Relaxed structures: I41/amd Sn(101) on I4/mmm Y2BiO2(101)

4 cells of Sn(101) on 3 of Y2BiO2(101), with [11-1] along [1-3-1]; the film is strained by +4.9% and −0.9% in the plane and −1.5% along its normal. The learned potential PET-MAD placed the film on the substrate, for up to three pairs of terminations. DFT then relaxed up to 6 Å on each side of the interface, with the rest of the substrate held and the rest of the film rigid, and the same atoms of each slab alone.

The interface (Bi12O24Sn40Y24), relaxed in r2SCAN+rVV10:
100
Lattice="-5.7828 -6.9724 0 5.7828 -6.9724 0 0 0 40.32" pbc="T T F"
Bi -0.009 -9.972 6.927
Bi -1.936 -3 6.927
Bi 1.919 -3 6.927
O -0.005 -13.569 7.074
O -1.932 -6.596 7.074
O 1.923 -6.596 7.074
Y -3.862 -5.636 7.344
Y -0.007 -5.636 7.344
Y 3.848 -5.636 7.344
Y -1.931 -8.024 8.734
Y 1.924 -8.024 8.734
Y -0.004 -1.051 8.734
O -3.858 -6.948 9.055
O -0.003 -6.948 9.055
O 3.852 -6.948 9.055
Bi 0.005 -10.779 9.938
Bi -1.923 -3.806 9.938
Bi 1.932 -3.806 9.938
O -1.929 -7.508 10.916
O 1.926 -7.508 10.916
O -0.002 -0.535 10.916
Y -3.859 -6.448 11.231
Y -0.004 -6.448 11.231
Y 3.851 -6.448 11.231
Y -1.928 -9.12 12.45
Y 1.928 -9.12 12.45
Y 0 -2.147 12.45
O -3.855 -8.061 12.755
O 0 -8.061 12.755
O 3.855 -8.061 12.755
Bi 0 -11.813 13.681
Bi -1.928 -4.841 13.681
Bi 1.928 -4.841 13.681
O -1.928 -8.594 14.607
O 1.928 -8.594 14.607
O 0 -1.621 14.607
Y -3.855 -7.535 14.912
Y 0 -7.535 14.912
Y 3.855 -7.535 14.912
Y -1.927 -10.2 16.128
Y 1.933 -10.237 16.077
Y -0.005 -3.265 16.076
O 3.855 -9.194 16.446
O -3.871 -9.168 16.467
O 0.016 -9.168 16.467
Bi -0.206 -12.997 17.473
Bi -1.928 -6.07 17.53
Bi 2.135 -6.024 17.472
O -1.928 -9.674 18.336
O 1.952 -9.738 18.289
O -0.024 -2.767 18.288
Y -3.875 -8.711 18.638
Y 0.02 -8.711 18.638
Y 3.856 -8.727 18.588
Y 1.883 -11.428 19.641
Y 0.044 -4.457 19.641
Y -1.927 -11.315 19.778
O 0.033 -10.418 20.061
O -1.927 -3.504 20.149
O 1.895 -3.446 20.061
Sn -4.723 -7.085 21.679
Sn 0.875 -7.084 21.679
Sn 3.859 -7.138 21.943
Sn -1.926 -3.099 22.311
Sn -1.924 -7.461 22.627
Sn 1.029 -11.229 22.862
Sn -1.925 -10.418 22.907
Sn 0.903 -4.257 22.861
Sn 0.983 -8.564 24.553
Sn 0.949 -1.592 24.552
Sn 3.858 -5.849 24.659
Sn -1.924 -5.329 24.775
Sn 0.956 -12.607 25.568
Sn -1.926 -9.159 25.584
Sn 3.858 -9.226 25.558
Sn 0.978 -5.636 25.569
Sn 0.969 -10.24 27.503
Sn -1.922 -6.754 27.503
Sn 3.86 -6.754 27.503
Sn 0.969 -3.268 27.503
Sn -1.921 -10.735 28.307
Sn -4.813 -7.249 28.307
Sn 0.97 -7.249 28.307
Sn -1.921 -3.763 28.307
Sn 0.963 -11.904 30.356
Sn -1.928 -8.418 30.356
Sn 3.855 -8.418 30.356
Sn 0.963 -4.932 30.356
Sn 0.962 -8.888 31.01
Sn -1.929 -5.402 31.01
Sn 3.854 -5.402 31.01
Sn 0.962 -1.916 31.01
Sn -1.931 -10.001 32.995
Sn -4.822 -6.515 32.995
Sn 0.96 -6.515 32.995
Sn -1.931 -3.029 32.995
Sn 0.959 -10.594 33.535
Sn -1.932 -7.108 33.535
Sn 3.851 -7.108 33.535
Sn 0.959 -3.622 33.535

The strained slab of I41/amd Sn(101) alone (Sn40), relaxed in r2SCAN+rVV10:
40
Lattice="-5.7828 -6.9724 0 5.7828 -6.9724 0 0 0 25.6" pbc="T T F"
Sn -1.92 -10.54 7.063
Sn -4.812 -7.053 7.065
Sn 0.972 -7.053 7.067
Sn -1.92 -3.569 7.058
Sn 0.972 -11.153 7.629
Sn -1.92 -7.668 7.63
Sn 3.863 -7.671 7.632
Sn 0.971 -4.18 7.628
Sn 0.97 -8.752 9.619
Sn -1.922 -5.262 9.615
Sn 3.861 -5.265 9.616
Sn 0.969 -1.779 9.618
Sn 0.97 -12.675 10.365
Sn -1.922 -9.189 10.367
Sn 3.861 -9.188 10.368
Sn 0.969 -5.703 10.364
Sn 0.968 -10.323 12.407
Sn -1.923 -6.837 12.407
Sn 3.86 -6.837 12.407
Sn 0.968 -3.35 12.407
Sn -1.922 -10.817 13.21
Sn -4.814 -7.331 13.21
Sn 0.969 -7.331 13.21
Sn -1.922 -3.845 13.21
Sn 0.963 -11.987 15.26
Sn -1.929 -8.501 15.26
Sn 3.854 -8.501 15.26
Sn 0.962 -5.014 15.26
Sn 0.961 -8.971 15.914
Sn -1.93 -5.484 15.914
Sn 3.853 -5.484 15.914
Sn 0.961 -1.998 15.914
Sn -1.932 -10.084 17.899
Sn -4.823 -6.597 17.899
Sn 0.959 -6.597 17.899
Sn -1.932 -3.111 17.899
Sn 0.958 -10.677 18.439
Sn -1.933 -7.191 18.439
Sn 3.85 -7.191 18.439
Sn 0.958 -3.704 18.439

The interface (Bi12O24Sn40Y24), relaxed in r2SCAN+rVV10:
100
Lattice="-5.7828 -6.9724 0 5.7828 -6.9724 0 0 0 40.32" pbc="T T F"
Y -1.926 -8.51 6.738
Y 1.929 -8.51 6.738
O -3.856 -7.544 6.681
O 0 -7.544 6.681
O 3.855 -7.544 6.681
Y 0.001 -1.538 6.738
Bi -0.004 -10.994 8.002
Bi -1.931 -4.022 8.002
Bi 1.924 -4.022 8.002
O -1.928 -7.684 8.66
O 1.927 -7.684 8.66
O -0.001 -0.712 8.66
Y -3.858 -6.626 8.822
Y -0.003 -6.626 8.822
Y 3.853 -6.626 8.822
Y -1.928 -9.19 10.312
Y 1.927 -9.19 10.312
Y -0.001 -2.217 10.312
O -3.856 -8.06 10.531
O -0.001 -8.06 10.531
O 3.854 -8.06 10.531
Bi 0 -11.813 11.482
Bi -1.928 -4.841 11.482
Bi 1.928 -4.841 11.482
O -1.928 -8.594 12.409
O 1.928 -8.594 12.409
O 0 -1.621 12.409
Y -3.855 -7.535 12.713
Y 0 -7.535 12.713
Y 3.855 -7.535 12.713
Y -1.928 -10.185 13.956
Y 1.928 -10.185 13.956
Y 0 -3.213 13.956
O -3.855 -9.126 14.261
O 0 -9.126 14.261
O 3.855 -9.126 14.261
Bi 0.05 -12.797 14.987
Bi 1.862 -5.838 15.047
Bi -1.919 -5.859 15.123
O -1.933 -9.645 16.108
O 1.929 -9.628 16.113
O -0.005 -2.626 16.116
Y -0.007 -8.571 16.379
Y -3.848 -8.543 16.376
Y 3.844 -8.533 16.361
Y -1.943 -11.159 17.764
Y 1.936 -11.142 17.775
Y -0.01 -4.131 17.787
O -0.007 -10.122 17.955
O -1.937 -3.088 17.951
O 1.929 -3.105 17.968
Bi -0.018 -13.774 18.745
Bi -1.875 -6.804 18.721
Bi 1.864 -6.794 18.73
O -1.935 -10.491 19.861
O 1.937 -10.401 19.858
O -0.021 -3.389 19.871
Y -0.015 -9.513 20.04
Y -1.945 -2.42 20.013
Y 1.937 -2.522 20.056
Sn -5.005 -6.697 21.645
Sn 1.28 -6.863 21.741
Sn -1.912 -7.208 21.866
Sn 3.973 -7.496 22.793
Sn -1.915 -10.091 22.895
Sn 0.975 -11.067 22.982
Sn 1.032 -4.193 22.953
Sn -1.87 -3.5 23.123
Sn -1.883 -6.069 24.716
Sn 3.903 -5.492 24.938
Sn 1.004 -8.644 24.992
Sn 1.022 -1.725 25.014
Sn 1.061 -12.635 25.628
Sn 0.959 -5.64 25.639
Sn -1.864 -9.25 25.761
Sn 3.888 -9.217 25.804
Sn 1.013 -10.26 27.695
Sn -1.878 -6.774 27.695
Sn 3.905 -6.774 27.695
Sn 1.013 -3.287 27.695
Sn -1.877 -10.754 28.498
Sn -4.769 -7.268 28.498
Sn 1.014 -7.268 28.498
Sn -1.877 -3.782 28.498
Sn 1.007 -11.924 30.548
Sn -1.884 -8.438 30.548
Sn 3.899 -8.438 30.548
Sn 1.007 -4.951 30.548
Sn 1.006 -8.908 31.202
Sn -1.885 -5.421 31.202
Sn 3.898 -5.421 31.202
Sn 1.006 -1.935 31.202
Sn -1.887 -10.021 33.187
Sn -4.778 -6.534 33.187
Sn 1.004 -6.534 33.187
Sn -1.887 -3.048 33.187
Sn 1.003 -10.614 33.727
Sn -1.888 -7.128 33.727
Sn 3.895 -7.128 33.727
Sn 1.003 -3.641 33.727

The interface (Bi12O24Sn40Y24), relaxed in r2SCAN+rVV10:
100
Lattice="-5.7828 -6.9724 0 5.7828 -6.9724 0 0 0 40.32" pbc="T T F"
O -0.004 -13.321 6.521
O -1.931 -6.348 6.521
O 1.924 -6.348 6.521
Y -3.859 -5.411 6.973
Y -0.004 -5.411 6.973
Y 3.851 -5.411 6.973
Y -1.93 -7.942 8.163
Y 1.925 -7.942 8.163
Y -0.003 -0.97 8.163
O -3.858 -6.917 8.437
O -0.003 -6.917 8.437
O 3.852 -6.917 8.437
Bi -0.013 -10.598 9.062
Bi -1.941 -3.626 9.062
Bi 1.914 -3.626 9.062
O -1.929 -7.445 10.282
O 1.926 -7.445 10.282
O -0.002 -0.472 10.282
Y -3.858 -6.387 10.677
Y -0.003 -6.387 10.677
Y 3.852 -6.387 10.677
Y -1.928 -9.12 11.816
Y 1.928 -9.12 11.816
Y 0 -2.147 11.816
O -3.855 -8.061 12.12
O 0 -8.061 12.12
O 3.855 -8.061 12.12
Bi 0 -11.813 13.047
Bi -1.928 -4.841 13.047
Bi 1.928 -4.841 13.047
O -1.928 -8.594 13.973
O 1.928 -8.594 13.973
O 0 -1.621 13.973
Y -3.855 -7.535 14.277
Y 0 -7.535 14.277
Y 3.855 -7.535 14.277
Y -1.929 -10.218 15.473
Y 1.947 -10.195 15.536
Y -0.019 -3.22 15.541
O -3.865 -9.157 15.792
O 0.009 -9.16 15.788
O 3.855 -9.11 15.837
Bi -1.921 -5.832 16.702
Bi -0.008 -12.852 16.801
Bi 1.932 -5.879 16.801
O -1.929 -9.678 17.62
O 1.944 -9.651 17.721
O -0.017 -2.675 17.728
Y -3.841 -8.617 17.933
Y -0.014 -8.623 17.93
Y 3.853 -8.521 17.992
Y -1.929 -11.064 19.305
Y 1.937 -10.833 19.564
O -0.065 -10.035 19.61
Y -0.01 -3.838 19.586
O 1.997 -3.053 19.615
O -1.935 -2.881 19.734
Bi -1.915 -6.611 19.769
Bi -5.509 -6.646 19.995
Bi 1.627 -6.64 19.997
Sn 1.001 -8.653 22.383
Sn 3.855 -5.292 22.409
Sn 0.928 -1.676 22.383
Sn -1.928 -5.296 22.645
Sn -1.927 -8.214 23.004
Sn 0.936 -11.584 23.067
Sn 0.991 -4.608 23.071
Sn 3.855 -8.09 23.231
Sn -1.929 -10.503 25.126
Sn -4.829 -7.046 25.08
Sn 0.971 -7.046 25.079
Sn -1.929 -3.544 25.225
Sn 0.944 -10.059 25.803
Sn -1.929 -6.588 25.835
Sn 0.981 -3.084 25.806
Sn 3.854 -6.522 25.907
Sn 0.965 -12.452 27.873
Sn -1.926 -8.966 27.873
Sn 3.856 -8.966 27.873
Sn 0.965 -5.479 27.873
Sn 0.966 -8.471 28.677
Sn -1.926 -4.985 28.677
Sn 3.857 -4.985 28.677
Sn 0.966 -1.499 28.677
Sn 0.959 -10.788 30.726
Sn -1.932 -7.302 30.726
Sn 3.85 -7.302 30.726
Sn 0.959 -3.816 30.726
Sn -1.933 -10.318 31.38
Sn -4.825 -6.832 31.38
Sn 0.958 -6.832 31.38
Sn -1.933 -3.345 31.38
Sn 0.956 -9.205 33.365
Sn -1.935 -5.719 33.365
Sn 3.847 -5.719 33.365
Sn 0.956 -2.232 33.365
Sn 0.955 -12.098 33.905
Sn -1.936 -8.612 33.905
Sn 3.846 -8.612 33.905
Sn 0.955 -5.125 33.905
